Relaxed structures: Fm-3m NaF(100) on Cmc21 Cs2S3(110)

10 cells of NaF(100) on 2 of Cs2S3(110), with [011] along [1-10]; the film is strained by +4.0% and −0.6% in the plane and −0.4% along its normal. The learned potential PET-MAD placed the film on the substrate, for up to three pairs of terminations. DFT then relaxed up to 6 Å on each side of the interface, with the rest of the substrate held and the rest of the film rigid, and the same atoms of each slab alone.

The interface (24 Cs, 80 F, 80 Na and 36 S atoms), relaxed in r2SCAN+rVV10:
220
Lattice="6.6857 0 0 0 15.9702 0 0 0 50.4" pbc="T T F"
Cs 0.327 7.778 7.048
Cs 0.327 15.763 7.048
S 3.654 6.792 7.091
S 3.654 14.777 7.091
S 2.501 5.604 8.338
S 2.501 13.589 8.338
Cs 3.464 1.892 8.903
Cs 3.464 9.877 8.903
S 0.123 2.611 9.294
S 0.123 10.597 9.294
S 1.966 6.726 10.012
S 1.966 14.711 10.012
Cs 5.32 5.738 10.169
Cs 5.32 13.723 10.169
S 6.192 1.475 10.931
S 6.192 9.46 10.931
S 4.85 2.646 12.026
S 4.85 10.631 12.026
Cs 1.508 3.948 12.324
Cs 1.508 11.933 12.324
Cs 2.72 7.94 13.172
Cs 2.72 15.926 13.172
S 6.064 6.638 13.47
S 6.064 14.623 13.47
S 4.734 5.485 14.583
S 4.734 13.47 14.583
Cs 5.689 1.725 15.251
Cs 5.689 9.71 15.251
S 2.371 2.646 15.566
S 2.371 10.631 15.566
S 4.143 6.638 16.213
S 4.143 14.623 16.213
Cs 0.825 5.717 16.527
Cs 0.825 13.702 16.527
S 1.78 1.493 17.196
S 1.78 9.478 17.196
S 0.45 2.646 18.309
S 0.45 10.631 18.309
Cs 3.794 3.948 18.607
Cs 3.794 11.933 18.607
Cs 5.006 7.94 19.455
Cs 5.006 15.926 19.455
S 1.694 6.62 19.816
S 1.684 14.566 19.883
S 0.304 5.47 20.877
S 0.282 13.427 20.94
Cs 1.176 1.705 21.578
Cs 1.183 9.707 21.562
S 4.513 2.726 21.698
S 4.507 10.752 21.747
S 6.296 6.662 22.447
S 6.277 14.611 22.519
Cs 2.964 5.924 22.959
Cs 2.945 13.813 23.05
S 4.085 9.439 23.308
S 4.04 1.564 23.359
Cs 6.167 3.855 24.534
S 2.811 2.722 24.575
Cs 6.137 11.703 24.607
S 2.814 10.374 24.667
Na 3.373 8.795 27.246
Na 3.375 2.318 27.304
Na 3.373 11.866 27.335
F 5.091 13.486 27.307
F 5.088 0.734 27.432
F 1.638 3.974 27.408
F 5.131 3.962 27.372
Na 3.376 5.522 27.412
F 1.727 7.128 27.391
F 5.057 7.128 27.38
Na 0.065 8.73 27.392
F 5.16 10.38 27.405
F 1.719 13.515 27.358
Na 0.056 15.129 27.386
Na 3.399 15.137 27.414
F 1.71 0.7 27.49
Na 0.089 2.282 27.503
Na 0.058 5.601 27.507
F 1.64 10.369 27.517
Na 0.093 11.954 27.638
Na 1.73 0.739 29.71
Na 5.057 0.748 29.689
F 0.048 2.341 29.727
F 3.391 2.352 29.665
Na 1.719 3.939 29.689
Na 5.061 3.936 29.678
F 3.391 5.532 29.68
F 0.044 5.55 29.719
Na 1.736 7.154 29.674
Na 5.043 7.151 29.668
F 0.043 8.723 29.692
F 3.396 8.742 29.66
Na 1.728 10.314 29.726
Na 5.059 10.318 29.682
F 3.397 11.932 29.665
Na 1.74 13.532 29.69
Na 5.05 13.523 29.682
F 0.042 15.097 29.68
F 3.402 15.107 29.692
F 0.046 11.947 29.786
F 1.721 0.743 31.975
F 5.059 0.746 31.97
Na 0.045 2.346 31.978
Na 3.39 2.347 31.96
F 1.72 3.941 31.972
F 5.058 3.941 31.969
Na 0.045 5.543 31.97
Na 3.389 5.538 31.962
F 1.723 7.138 31.966
F 5.054 7.136 31.967
Na 0.043 8.727 31.964
Na 3.393 8.73 31.962
F 1.723 10.326 31.983
F 5.056 10.326 31.971
Na 0.045 11.928 31.998
Na 3.393 11.926 31.962
F 1.726 13.527 31.973
F 5.055 13.526 31.974
Na 0.044 15.115 31.962
Na 3.393 15.119 31.974
Na 1.718 0.747 34.248
Na 5.061 0.747 34.248
F 0.046 2.344 34.248
F 3.389 2.344 34.248
Na 1.718 3.941 34.248
Na 5.061 3.941 34.248
F 0.046 5.538 34.248
F 3.389 5.538 34.248
Na 1.718 7.135 34.248
Na 5.061 7.135 34.248
F 0.046 8.732 34.248
F 3.389 8.732 34.248
Na 1.718 10.329 34.248
Na 5.061 10.329 34.248
F 0.046 11.926 34.248
F 3.389 11.926 34.248
Na 1.718 13.523 34.248
Na 5.061 13.523 34.248
F 0.046 15.12 34.248
F 3.389 15.12 34.248
F 1.718 0.747 36.512
F 5.061 0.747 36.512
Na 0.046 2.344 36.512
Na 3.389 2.344 36.512
F 1.718 3.941 36.512
F 5.061 3.941 36.512
Na 0.046 5.538 36.512
Na 3.389 5.538 36.512
F 1.718 7.135 36.512
F 5.061 7.135 36.512
Na 0.046 8.732 36.512
Na 3.389 8.732 36.512
F 1.718 10.329 36.512
F 5.061 10.329 36.512
Na 0.046 11.926 36.512
Na 3.389 11.926 36.512
F 1.718 13.523 36.512
F 5.061 13.523 36.512
Na 0.046 15.12 36.512
Na 3.389 15.12 36.512
Na 1.718 0.747 38.776
Na 5.061 0.747 38.776
F 0.046 2.344 38.776
F 3.389 2.344 38.776
Na 1.718 3.941 38.776
Na 5.061 3.941 38.776
F 0.046 5.538 38.776
F 3.389 5.538 38.776
Na 1.718 7.135 38.776
Na 5.061 7.135 38.776
F 0.046 8.732 38.776
F 3.389 8.732 38.776
Na 1.718 10.329 38.776
Na 5.061 10.329 38.776
F 0.046 11.926 38.776
F 3.389 11.926 38.776
Na 1.718 13.523 38.776
Na 5.061 13.523 38.776
F 0.046 15.12 38.776
F 3.389 15.12 38.776
F 1.724 0.751 41.053
F 5.067 0.751 41.053
Na 0.052 2.347 41.057
Na 3.395 2.347 41.057
F 1.724 3.945 41.053
F 5.067 3.945 41.053
Na 0.052 5.541 41.057
Na 3.395 5.541 41.057
F 1.724 7.139 41.053
F 5.067 7.139 41.053
Na 0.052 8.735 41.057
Na 3.395 8.735 41.057
F 1.724 10.333 41.053
F 5.067 10.333 41.053
Na 0.052 11.929 41.057
Na 3.395 11.929 41.057
F 1.724 13.527 41.053
F 5.067 13.527 41.053
Na 0.052 15.123 41.057
Na 3.395 15.123 41.057
Na 1.718 0.745 43.32
Na 5.061 0.745 43.32
Na 1.718 3.938 43.32
Na 5.061 3.938 43.32
Na 1.718 7.133 43.32
Na 5.061 7.133 43.32
Na 1.718 10.327 43.32
Na 5.061 10.327 43.32
Na 1.718 13.521 43.32
Na 5.061 13.521 43.32
F 0.049 2.342 43.352
F 3.392 2.342 43.352
F 0.049 5.536 43.352
F 3.392 5.536 43.352
F 0.049 8.73 43.352
F 3.392 8.73 43.352
F 0.049 11.924 43.352
F 3.392 11.924 43.352
F 0.049 15.118 43.352
F 3.392 15.118 43.352

The strained slab of Fm-3m NaF(100) alone (80 F and 80 Na atoms), relaxed in r2SCAN+rVV10:
160
Lattice="6.6857 0 0 0 15.9702 0 0 0 30.24" pbc="T T F"
F 1.709 0.742 7.141
F 5.051 0.741 7.141
F 1.708 3.936 7.14
F 5.05 3.936 7.141
F 1.707 7.129 7.14
F 5.05 7.129 7.142
F 1.707 10.323 7.141
F 5.05 10.324 7.142
F 1.708 13.517 7.143
F 5.051 13.517 7.142
Na 0.036 2.338 7.173
Na 3.378 2.337 7.173
Na 0.034 5.532 7.172
Na 3.378 5.532 7.173
Na 0.034 8.726 7.175
Na 3.377 8.725 7.173
Na 0.034 11.921 7.175
Na 3.378 11.919 7.176
Na 0.035 15.114 7.174
Na 3.379 15.114 7.175
Na 1.707 0.743 9.437
Na 5.05 0.741 9.438
F 0.037 2.342 9.442
F 3.379 2.34 9.444
Na 1.708 3.94 9.438
Na 5.051 3.936 9.437
F 0.035 5.536 9.443
F 3.376 5.532 9.444
Na 1.706 7.129 9.438
Na 5.048 7.13 9.439
F 0.036 8.729 9.444
F 3.378 8.728 9.442
Na 1.705 10.324 9.439
Na 5.049 10.325 9.438
F 0.035 11.922 9.445
F 3.378 11.922 9.445
Na 1.705 13.518 9.439
Na 5.049 13.517 9.439
F 0.037 15.116 9.443
F 3.38 15.116 9.444
F 1.709 0.745 11.72
F 5.052 0.746 11.718
Na 0.035 2.344 11.72
Na 3.378 2.342 11.72
F 1.706 3.94 11.719
F 5.051 3.94 11.719
Na 0.034 5.535 11.722
Na 3.376 5.536 11.72
F 1.708 7.133 11.719
F 5.05 7.134 11.719
Na 0.036 8.73 11.72
Na 3.378 8.73 11.721
F 1.709 10.328 11.72
F 5.051 10.328 11.719
Na 0.035 11.924 11.721
Na 3.377 11.924 11.72
F 1.708 13.521 11.719
F 5.051 13.521 11.72
Na 0.035 15.117 11.72
Na 3.378 15.117 11.72
Na 1.707 0.747 13.996
Na 5.05 0.747 13.996
F 0.036 2.344 13.996
F 3.379 2.344 13.996
Na 1.707 3.941 13.996
Na 5.05 3.941 13.996
F 0.036 5.538 13.996
F 3.379 5.538 13.996
Na 1.707 7.135 13.996
Na 5.05 7.135 13.996
F 0.036 8.732 13.996
F 3.379 8.732 13.996
Na 1.707 10.329 13.996
Na 5.05 10.329 13.996
F 0.036 11.926 13.996
F 3.379 11.926 13.996
Na 1.707 13.523 13.996
Na 5.05 13.523 13.996
F 0.036 15.12 13.996
F 3.379 15.12 13.996
F 1.707 0.747 16.26
F 5.05 0.747 16.26
Na 0.036 2.344 16.26
Na 3.379 2.344 16.26
F 1.707 3.941 16.26
F 5.05 3.941 16.26
Na 0.036 5.538 16.26
Na 3.379 5.538 16.26
F 1.707 7.135 16.26
F 5.05 7.135 16.26
Na 0.036 8.732 16.26
Na 3.379 8.732 16.26
F 1.707 10.329 16.26
F 5.05 10.329 16.26
Na 0.036 11.926 16.26
Na 3.379 11.926 16.26
F 1.707 13.523 16.26
F 5.05 13.523 16.26
Na 0.036 15.12 16.26
Na 3.379 15.12 16.26
Na 1.707 0.747 18.525
Na 5.05 0.747 18.525
F 0.036 2.344 18.525
F 3.379 2.344 18.525
Na 1.707 3.941 18.525
Na 5.05 3.941 18.525
F 0.036 5.538 18.525
F 3.379 5.538 18.525
Na 1.707 7.135 18.525
Na 5.05 7.135 18.525
F 0.036 8.732 18.525
F 3.379 8.732 18.525
Na 1.707 10.329 18.525
Na 5.05 10.329 18.525
F 0.036 11.926 18.525
F 3.379 11.926 18.525
Na 1.707 13.523 18.525
Na 5.05 13.523 18.525
F 0.036 15.12 18.525
F 3.379 15.12 18.525
F 1.714 0.751 20.801
F 5.057 0.751 20.801
Na 0.042 2.347 20.806
Na 3.385 2.347 20.806
F 1.714 3.945 20.801
F 5.057 3.945 20.801
Na 0.042 5.541 20.806
Na 3.385 5.541 20.806
F 1.714 7.139 20.801
F 5.057 7.139 20.801
Na 0.042 8.735 20.806
Na 3.385 8.735 20.806
F 1.714 10.333 20.801
F 5.057 10.333 20.801
Na 0.042 11.929 20.806
Na 3.385 11.929 20.806
F 1.714 13.527 20.801
F 5.057 13.527 20.801
Na 0.042 15.123 20.806
Na 3.385 15.123 20.806
Na 1.708 0.744 23.068
Na 5.051 0.744 23.068
F 0.038 2.342 23.101
F 3.381 2.342 23.101
Na 1.708 3.938 23.068
Na 5.051 3.938 23.068
F 0.038 5.536 23.101
F 3.381 5.536 23.101
Na 1.708 7.133 23.068
Na 5.051 7.133 23.068
F 0.038 8.73 23.101
F 3.381 8.73 23.101
Na 1.708 10.326 23.068
Na 5.051 10.326 23.068
F 0.038 11.924 23.101
F 3.381 11.924 23.101
Na 1.708 13.521 23.068
Na 5.051 13.521 23.068
F 0.038 15.118 23.101
F 3.381 15.118 23.101
